Relaxed structures from a DFT study of a neutral Si atom on Ga's site in H-covered GaP(001)-2×2

They can include metastable forms and reference structures, such as a clean host or a free molecule. Learned potentials proposed many of the starting structures, and made any amorphous part.

A slab (Ga55H16P64Si, net moment 1 μB), relaxed in r2SCAN+rVV10 with the first 28 atoms held:
136
Lattice="10.8736 0 0 0 10.8736 0 0 0 32.5" pbc="T T F"
H 0.59 0.59 6
H 6.027 0.59 6
H 2.128 2.128 6
H 7.565 2.128 6
H 4.846 4.846 6
H 10.283 4.846 6
H 0.59 6.027 6
H 6.027 6.027 6
H 2.128 7.565 6
H 7.565 7.565 6
H 4.846 10.283 6
H 10.283 10.283 6
P 1.359 1.359 6.929
P 6.796 1.359 6.929
P 4.078 4.078 6.929
P 9.514 4.078 6.929
P 1.359 6.796 6.929
P 6.796 6.796 6.929
P 4.078 9.514 6.929
P 9.514 9.514 6.929
Ga 2.718 0 8.288
Ga 8.155 0 8.288
Ga 0 2.718 8.288
Ga 5.437 2.718 8.288
Ga 2.718 5.437 8.288
Ga 8.155 5.437 8.288
Ga 0 8.155 8.288
Ga 5.437 8.155 8.288
P 4.072 1.392 9.639
P 6.831 4.064 9.639
P 9.507 6.828 9.638
P 1.394 9.503 9.638
P 9.49 1.397 9.651
P 1.402 4.07 9.651
P 4.069 6.819 9.652
P 6.824 9.522 9.652
Ga 0.023 0.024 10.956
Ga 5.444 0.033 10.986
Ga 2.78 2.758 11.026
Ga 8.208 2.795 11.04
Ga 0.03 5.468 10.972
Ga 5.483 5.458 10.971
Ga 2.772 8.209 11.026
Ga 8.215 8.217 11.012
P 1.384 1.389 12.315
P 1.394 6.827 12.336
P 6.831 6.835 12.315
P 9.562 9.568 12.349
P 6.796 1.428 12.392
P 4.159 4.095 12.403
P 9.572 4.133 12.374
P 4.124 9.559 12.374
Ga 8.207 0.031 13.706
Ga 2.738 0.05 13.681
Ga 0.054 2.744 13.697
Si 5.472 2.765 13.691
Ga 2.753 5.484 13.706
Ga 8.187 5.499 13.682
Ga 0.037 8.198 13.69
Ga 5.491 8.181 13.696
P 9.571 1.385 15.045
P 4.139 1.455 14.987
P 1.409 4.108 15.042
P 6.788 4.094 14.987
P 4.123 6.833 15.044
P 9.536 6.853 15.039
P 6.857 9.534 15.042
P 1.389 9.57 15.038
Ga 5.497 0.049 16.341
Ga 8.186 2.741 16.348
Ga 0.042 0.032 16.429
Ga 2.77 2.787 16.422
Ga 0.034 5.483 16.354
Ga 5.451 5.466 16.416
Ga 2.752 8.204 16.361
Ga 8.203 8.197 16.435
P 6.833 1.402 17.698
P 9.536 4.122 17.675
P 1.395 6.84 17.692
P 4.117 9.577 17.674
P 1.415 1.401 17.774
P 4.119 4.12 17.806
P 6.834 6.82 17.774
P 9.557 9.555 17.802
Ga 2.801 0.013 19.098
Ga 8.163 0.079 19.103
Ga 5.511 2.719 19.11
Ga 10.871 2.794 19.075
Ga 8.23 5.442 19.098
Ga 2.718 5.525 19.103
Ga 0.074 8.156 19.106
Ga 5.436 8.233 19.075
P 1.334 4.174 20.439
P 1.458 9.504 20.447
P 6.776 9.607 20.44
P 4.174 1.343 20.468
P 9.5 1.463 20.455
P 6.892 4.065 20.452
P 9.609 6.777 20.462
P 4.06 6.905 20.454
Ga 0.044 0.04 21.646
Ga 2.747 2.767 21.647
Ga 5.478 5.48 21.646
Ga 8.187 8.201 21.648
Ga 5.486 0.027 21.967
Ga 8.189 2.77 21.967
Ga 0.047 5.466 21.967
Ga 2.749 8.21 21.967
P 1.397 1.403 22.941
P 4.112 4.125 22.934
P 6.833 6.839 22.941
P 9.552 9.558 22.936
P 6.837 1.4 23.399
P 9.554 4.119 23.405
P 1.398 6.838 23.398
P 4.117 9.556 23.404
Ga 2.691 0.262 24.52
Ga 0.105 2.541 24.524
Ga 5.255 2.829 24.512
Ga 2.975 5.414 24.521
Ga 8.127 5.698 24.521
Ga 5.542 7.978 24.524
Ga 10.693 8.264 24.516
Ga 8.414 10.849 24.52
P 2.032 3.487 25.636
P 6.201 4.751 25.634
P 7.469 8.923 25.637
P 0.766 10.188 25.635
P 10.07 0.882 25.946
P 3.602 1.92 25.942
P 4.633 6.319 25.946
P 9.038 7.355 25.943
H 1.7 3.822 26.97
H 6.534 4.41 26.965
H 7.136 9.259 26.97
H 1.101 9.85 26.967
